Relaxed surfaces of NiSe2 (Pnnm)

Miller indices refer to the conventional cell with roughly a = 4.9 Å, b = 6.0 Å, c = 3.6 Å. A slab's termination, or an adsorbate's site, needn't be the most stable one. Unless it was free, the lattice is the bulk crystal's, which may come from another functional.

A (101) slab (16 Ni and 32 Se atoms), relaxed in r2SCAN+rVV10:
48
Lattice="5.9859 0 0 0 12.3753 0 0 0 24.1249" pbc="T T F"
Se 5.246 2.193 7.021
Se 3.732 5.289 6.989
Se 5.246 8.38 7.021
Se 3.732 11.476 6.989
Ni 3.092 1.343 7.744
Ni 3.092 7.531 7.744
Ni 5.895 4.441 7.773
Ni 5.895 10.629 7.773
Se 0.728 0.643 8.129
Se 2.264 3.697 8.055
Se 0.728 6.831 8.129
Se 2.264 9.884 8.055
Se 3.72 1.299 10.018
Se 3.72 7.487 10.018
Se 5.26 4.428 10.06
Se 5.26 10.616 10.06
Ni 2.976 3.601 10.512
Ni 2.976 9.788 10.512
Ni 0.02 0.557 10.6
Ni 0.02 6.744 10.6
Se 2.284 5.918 11.123
Se 2.284 12.106 11.123
Se 0.703 2.866 11.184
Se 0.703 9.054 11.184
Se 3.696 3.521 12.941
Se 3.696 9.708 12.941
Se 5.277 0.469 13.002
Se 5.277 6.656 13.002
Ni 3.012 5.83 13.525
Ni 3.012 12.018 13.525
Ni 5.969 2.786 13.613
Ni 5.969 8.974 13.613
Se 2.268 1.959 14.065
Se 0.727 5.088 14.107
Se 2.268 8.147 14.065
Se 0.727 11.275 14.107
Se 3.721 5.744 15.996
Se 3.721 11.931 15.996
Se 5.257 2.69 16.07
Se 5.257 8.878 16.07
Ni 2.902 1.946 16.351
Ni 0.099 5.044 16.381
Ni 2.902 8.133 16.351
Ni 0.099 11.231 16.381
Se 0.739 1.098 17.135
Se 2.253 4.194 17.104
Se 0.739 7.286 17.135
Se 2.253 10.382 17.104

A (102) slab (24 Ni and 48 Se atoms), relaxed in r2SCAN+rVV10:
72
Lattice="5.9859 0 0 0 21.1279 0 0 0 24.1691" pbc="T T F"
Se 5.124 9.935 7.162
Se 5.124 20.499 7.162
Se 0.86 8.276 7.697
Se 0.86 18.84 7.697
Se 3.745 2.416 7.772
Se 3.745 12.98 7.772
Ni 2.983 9.236 7.852
Ni 2.983 19.8 7.852
Ni 5.817 1.361 8.337
Ni 5.817 11.925 8.337
Se 2.183 0.689 8.395
Se 2.183 11.253 8.395
Se 5.265 5.219 8.661
Se 5.265 15.783 8.661
Ni 3.11 4.241 9.171
Ni 3.11 14.805 9.171
Se 0.715 3.429 9.325
Se 0.715 13.993 9.325
Se 3.755 8.088 9.605
Se 3.755 18.652 9.605
Ni 0.063 7.266 9.877
Ni 0.063 17.83 9.877
Se 2.285 6.274 10.205
Se 2.285 16.838 10.205
Se 5.263 0.582 10.526
Se 5.263 11.146 10.526
Ni 2.981 10.218 10.716
Ni 2.981 20.782 10.716
Se 0.715 9.325 11.153
Se 0.715 19.889 11.153
Se 3.752 3.505 11.332
Se 3.752 14.069 11.332
Ni 0.045 2.645 11.674
Ni 0.045 13.209 11.674
Se 2.304 1.703 11.981
Se 2.304 12.267 11.981
Se 5.297 6.51 12.188
Se 5.297 17.074 12.188
Ni 3.038 5.568 12.495
Ni 3.038 16.132 12.495
Se 0.759 4.708 12.837
Se 0.759 15.272 12.837
Se 3.708 9.452 13.016
Se 3.708 20.016 13.016
Ni 5.974 8.559 13.453
Ni 5.974 19.123 13.453
Se 2.27 7.631 13.643
Se 2.27 18.195 13.643
Se 5.278 1.939 13.964
Se 5.278 12.503 13.964
Ni 3.056 0.947 14.292
Ni 3.056 11.511 14.292
Se 0.762 0.125 14.564
Se 0.762 10.689 14.564
Se 3.708 4.784 14.844
Se 3.708 15.348 14.844
Ni 0.117 3.972 14.999
Ni 0.117 14.536 14.999
Se 2.272 2.994 15.508
Se 2.272 13.558 15.508
Ni 2.824 6.852 15.832
Se 5.176 7.524 15.774
Ni 2.824 17.416 15.832
Se 5.176 18.088 15.774
Ni 5.976 9.541 16.317
Ni 5.976 20.105 16.317
Se 0.753 5.797 16.397
Se 0.753 16.361 16.397
Se 3.853 10.501 16.472
Se 3.853 21.065 16.472
Se 2.131 8.842 17.008
Se 2.131 19.406 17.008

A (010) slab (8 Ni and 16 Se atoms), relaxed in r2SCAN+rVV10:
24
Lattice="4.9434 0 0 0 7.4431 0 0 0 24.3748" pbc="T T F"
Se 1.104 3.705 6.978
Se 1.104 7.426 6.978
Ni 2.416 1.85 7.849
Ni 2.416 5.571 7.849
Se 3.996 3.71 8.271
Se 3.996 7.431 8.271
Se 1.456 1.806 10.008
Se 1.456 5.528 10.008
Ni 4.906 3.672 10.679
Ni 4.906 7.394 10.679
Se 3.409 1.82 11.4
Se 3.409 5.541 11.4
Se 0.937 0.041 12.974
Se 0.937 3.762 12.974
Ni 2.435 1.91 13.695
Ni 2.435 5.631 13.695
Se 3.928 0.055 14.367
Se 3.928 3.776 14.367
Se 1.524 1.873 16.104
Se 1.524 5.594 16.104
Ni 4.888 0.011 16.525
Ni 4.888 3.732 16.525
Se 3.576 1.878 17.397
Se 3.576 5.599 17.397

A (120) slab (20 Ni and 40 Se atoms), relaxed in r2SCAN+rVV10 with the first 24 atoms held:
60
Lattice="7.4431 0 0 0 11.5576 0 0 0 25.6743" pbc="T T F"
Se 3.684 8.102 10.726
Se 7.405 8.102 10.726
Se 1.899 11.033 10.657
Se 5.62 11.033 10.657
Ni 0.045 1.129 10.83
Ni 3.766 1.129 10.83
Se 3.684 5.713 10.935
Se 7.405 5.713 10.935
Se 1.899 2.781 11.004
Se 5.62 2.781 11.004
Ni 1.816 9.022 12.111
Ni 5.537 9.022 12.111
Se 1.899 3.704 13.217
Se 5.62 3.704 13.217
Se 3.684 0.773 13.286
Se 7.405 0.773 13.286
Ni 0.045 5.357 13.391
Ni 3.766 5.357 13.391
Se 3.684 9.941 13.495
Se 7.405 9.941 13.495
Se 1.899 7.01 13.564
Se 5.62 7.01 13.564
Ni 1.816 1.693 14.671
Ni 5.537 1.693 14.671
Se 1.805 9.509 7.731
Se 5.526 9.509 7.731
Se 1.816 6.621 7.988
Se 5.538 6.621 7.988
Se 3.678 3.888 8.14
Se 7.4 3.888 8.14
Se 3.645 1.448 8.323
Se 7.366 1.448 8.323
Ni 3.677 8.121 8.33
Ni 7.398 8.12 8.33
Ni 1.765 0.061 8.509
Ni 5.487 0.061 8.509
Ni 1.828 4.757 9.565
Ni 5.549 4.757 9.565
Se 3.703 5.018 15.822
Se 7.424 5.018 15.822
Se 1.876 7.915 15.79
Se 5.597 7.915 15.79
Se 3.685 2.617 15.936
Se 7.407 2.617 15.936
Ni 0.011 9.549 15.993
Ni 3.733 9.549 15.993
Se 1.868 11.265 16.225
Se 5.59 11.265 16.225
Ni 1.851 5.823 17.223
Ni 5.572 5.823 17.223
Ni 3.718 2.352 18.251
Ni 7.439 2.352 18.25
Se 1.846 0.825 18.399
Se 5.568 0.825 18.399
Se 3.709 9.01 18.371
Se 7.431 9.01 18.371
Se 3.704 6.718 18.626
Se 7.425 6.718 18.626
Se 1.866 3.786 18.752
Se 5.587 3.786 18.752

A (210) slab (20 Ni and 40 Se atoms), relaxed in r2SCAN+rVV10:
60
Lattice="7.4431 0 0 0 12.9522 0 0 0 25.4029" pbc="T T F"
Se 4.144 2.268 7.111
Se 1.745 2.22 7.175
Se 2.993 9.172 7.716
Se 6.725 9.193 7.74
Se 1.157 6.429 8.182
Se 4.872 6.411 8.178
Ni 4.736 4.15 8.412
Ni 1.16 4.161 8.395
Se 2.975 11.234 8.794
Se 6.7 11.246 8.784
Ni 3.006 1.361 8.906
Ni 3.001 7.528 9.414
Ni 6.716 7.509 9.419
Se 6.668 3.702 9.622
Se 2.939 3.753 9.838
Se 4.782 0.679 10.317
Se 1.268 0.676 10.352
Ni 1.145 11.185 10.45
Se 1.126 8.714 10.47
Se 4.847 8.709 10.46
Ni 4.825 11.184 10.454
Se 6.704 5.777 11.033
Se 2.981 5.89 11.137
Ni 6.743 1.96 11.401
Ni 3.033 1.847 11.624
Se 6.714 11.165 12.008
Se 2.991 11.066 12.137
Se 4.862 3.161 12.548
Se 1.177 3.168 12.554
Ni 1.104 5.67 12.684
Ni 4.826 5.671 12.689
Se 1.14 8.18 12.825
Se 4.898 8.172 12.819
Se 6.712 0.275 13.236
Se 2.993 0.175 13.365
Ni 6.754 9.494 13.749
Ni 3.022 9.381 13.972
Se 6.702 5.45 14.236
Se 2.983 5.563 14.34
Ni 1.103 0.157 14.919
Ni 4.866 0.156 14.923
Se 1.125 2.632 14.913
Se 4.848 2.627 14.903
Se 4.989 10.664 15.021
Se 1.061 10.662 15.056
Se 6.66 7.587 15.535
Se 2.946 7.639 15.751
Ni 2.994 3.832 15.954
Ni 6.722 3.813 15.959
Ni 6.727 9.98 16.467
Se 2.978 0.094 16.589
Se 6.696 0.106 16.579
Ni 1.014 7.191 16.961
Ni 4.881 7.179 16.978
Se 1.15 4.929 17.195
Se 4.879 4.911 17.192
Se 3.003 2.148 17.633
Se 6.715 2.168 17.657
Se 5.466 9.121 18.198
Se 0.422 9.072 18.262

A (102) slab (24 Ni and 48 Se atoms), relaxed in r2SCAN+rVV10:
72
Lattice="5.9859 0 0 0 21.1279 0 0 0 24.3115" pbc="T T F"
Se 3.871 6.921 7.185
Se 3.871 17.485 7.185
Se 2.119 5.281 7.734
Se 2.119 15.845 7.734
Ni 0.004 6.24 7.91
Se 5.264 9.997 7.873
Ni 0.004 16.804 7.91
Se 5.264 20.561 7.873
Ni 3.179 8.922 8.374
Ni 3.179 19.486 8.374
Se 0.802 8.243 8.5
Se 0.802 18.807 8.5
Se 3.723 2.252 8.686
Se 3.723 12.816 8.686
Se 2.285 0.453 9.343
Ni 5.896 1.271 9.284
Se 2.285 11.017 9.343
Ni 5.896 11.835 9.284
Se 5.224 5.134 9.694
Se 5.224 15.698 9.694
Ni 2.937 4.264 9.894
Ni 2.937 14.828 9.894
Se 0.712 3.337 10.335
Se 0.712 13.901 10.335
Se 3.73 8.159 10.543
Se 3.73 18.723 10.543
Ni 0.019 7.26 10.854
Ni 0.019 17.824 10.854
Se 2.276 6.337 11.165
Se 2.276 16.901 11.165
Se 5.255 0.568 11.461
Se 5.255 11.132 11.461
Ni 2.975 10.221 11.665
Ni 2.975 20.785 11.665
Se 0.697 9.316 12.105
Se 0.697 19.88 12.105
Se 3.69 3.523 12.207
Se 3.69 14.087 12.207
Ni 5.968 2.619 12.646
Ni 5.968 13.183 12.646
Se 2.262 1.707 12.851
Se 2.262 12.271 12.851
Se 5.269 6.503 13.147
Se 5.269 17.066 13.147
Ni 3.012 5.579 13.458
Ni 3.012 16.143 13.458
Se 0.737 4.681 13.769
Se 0.737 15.245 13.769
Se 3.705 9.502 13.977
Se 3.705 20.066 13.977
Ni 5.93 8.575 14.417
Ni 5.93 19.139 14.417
Se 2.231 7.706 14.618
Se 2.231 18.269 14.618
Ni 2.903 1.005 15.028
Se 5.278 1.822 14.968
Ni 2.903 11.569 15.028
Se 5.278 12.386 14.968
Se 0.73 0.024 15.626
Se 0.73 10.588 15.626
Se 3.795 4.596 15.812
Se 3.795 15.16 15.812
Ni 0.186 3.918 15.937
Ni 0.186 14.482 15.937
Se 2.271 2.843 16.439
Ni 2.997 6.599 16.401
Se 2.271 13.407 16.439
Ni 2.997 17.163 16.401
Se 5.112 7.558 16.578
Se 5.112 18.122 16.578
Se 0.878 5.919 17.126
Se 0.878 16.483 17.126

A (131) slab (28 Ni and 56 Se atoms), relaxed in r2SCAN+rVV10 with the first 34 atoms held:
84
Lattice="10.7549 0 0 -0.6069 12.3604 0 0 0 27.0665" pbc="T T F"
Se 3.881 5.588 11.579
Se 3.578 11.769 11.579
Se 9.112 2.101 11.793
Ni 4.877 3.31 11.84
Se 8.808 8.281 11.793
Ni 4.573 9.49 11.84
Se 0.527 4.613 11.96
Se 0.224 10.793 11.96
Se 5.863 1.039 12.106
Se 5.559 7.219 12.106
Ni 8.904 4.418 12.708
Ni 8.601 10.598 12.708
Se 1.609 1.523 13.236
Se 1.306 7.703 13.236
Se 6.536 4.216 13.449
Se 6.233 10.396 13.449
Ni 2.301 5.425 13.496
Ni 1.998 11.605 13.496
Se 9.01 0.547 13.617
Se 8.706 6.728 13.617
Se 3.287 3.154 13.763
Se 2.984 9.334 13.763
Ni 6.632 0.353 14.365
Ni 6.329 6.533 14.365
Se 9.788 3.637 14.893
Se 9.485 9.818 14.893
Se 4.264 0.15 15.106
Se 3.96 6.33 15.106
Ni 0.029 1.359 15.153
Ni -0.274 7.539 15.153
Se 6.434 2.662 15.274
Se 6.131 8.842 15.274
Se 0.712 5.268 15.42
Se 0.408 11.449 15.42
Se 7.447 11.226 7.288
Se 8.923 1.254 8.242
Ni 5.398 10.892 8.241
Se 8.673 7.436 8.314
Se 3.122 10.592 8.377
Se 5.431 0.712 8.51
Se 5.154 7.074 8.75
Se 10.206 9.226 8.798
Ni 9.217 11.441 8.817
Se 10.599 3.104 8.851
Ni 9.735 5.316 8.939
Ni 3.382 0.247 9.555
Ni 3.142 6.655 9.73
Se 6.358 3.472 9.877
Se 6.112 9.526 9.929
Se 0.342 12.347 10.044
Se 0.81 6.245 10.095
Ni 7.348 1.243 10.184
Se 3.116 2.499 10.184
Ni 7.124 7.335 10.239
Se 2.743 8.853 10.198
Se 8.004 5.098 10.506
Se 7.715 11.338 10.622
Ni 0.754 2.314 11.024
Ni 0.413 8.545 11.015
Ni 4.085 2.392 16.037
Ni 3.756 8.596 16.025
Se 7.011 11.92 16.391
Se 7.318 5.803 16.515
Se 1.761 2.066 16.835
Ni 8.228 3.547 16.773
Se 1.431 8.387 16.909
Ni 7.998 9.649 16.857
Se 9.193 1.314 17.04
Se 3.701 4.672 16.966
Se 3.584 10.92 16.98
Se 8.993 7.417 17.15
Ni 1.323 4.297 17.384
Ni 1.163 10.661 17.47
Ni 5.584 5.536 17.994
Se 4.779 7.704 18.111
Se 5.083 1.7 18.241
Ni 5.489 11.865 18.192
Se 10.035 4.169 18.326
Se 9.871 10.211 18.509
Se 1.424 0.339 18.614
Se 6.625 3.505 18.659
Ni 9.902 0.038 18.8
Se 6.425 9.719 18.83
Se 7.276 11.984 19.772

A (041) slab (16 Ni and 32 Se atoms, net moment 2.4 μB), relaxed in r2SCAN+rVV10:
48
Lattice="4.9434 0 0 0 16.0447 0 0 0 25.828" pbc="T T F"
Se 1.507 0.111 7.166
Se 3.666 3.732 7.409
Ni 0.235 2.003 7.66
Se 3.722 0.421 8.389
Se 1.57 12.704 8.414
Ni 0.339 14.69 8.645
Se 1.735 3.127 8.99
Se 4.816 6.694 9.213
Ni 3.203 5.037 9.369
Se 1.757 9.439 9.739
Se 3.814 13.19 9.694
Ni 0.395 11.386 9.969
Ni 2.924 1.566 10.515
Se 4.483 3.479 10.621
Se 1.371 15.651 10.566
Se 1.9 5.957 11.139
Se 3.803 9.904 11.061
Ni 0.418 7.935 11.21
Se 4.365 0.127 11.88
Se 1.404 12.221 11.935
Ni 2.879 14.187 11.878
Se 1.916 2.461 12.579
Ni 0.445 4.455 12.617
Se 3.897 6.452 12.602
Se 1.425 8.777 13.226
Ni 2.917 10.774 13.211
Se 4.387 12.768 13.249
Se 3.876 3.007 13.893
Se 1.893 15.102 13.948
Ni 0.408 1.041 13.95
Ni 2.89 7.294 14.618
Se 4.372 9.271 14.689
Se 1.331 5.325 14.767
Se 2.012 11.75 15.207
Ni 0.453 13.662 15.313
Se 3.842 15.622 15.262
Ni 2.866 3.843 15.858
Se 1.342 2.038 16.133
Se 4.228 5.79 16.089
Ni 0.731 10.192 16.459
Se 2.344 8.534 16.614
Se 4.207 12.102 16.838
Ni 2.81 0.538 17.183
Se 4.042 2.524 17.414
Se 1.25 14.808 17.439
Ni 2.707 13.225 18.168
Se 1.195 11.497 18.419
Se 3.978 15.117 18.662
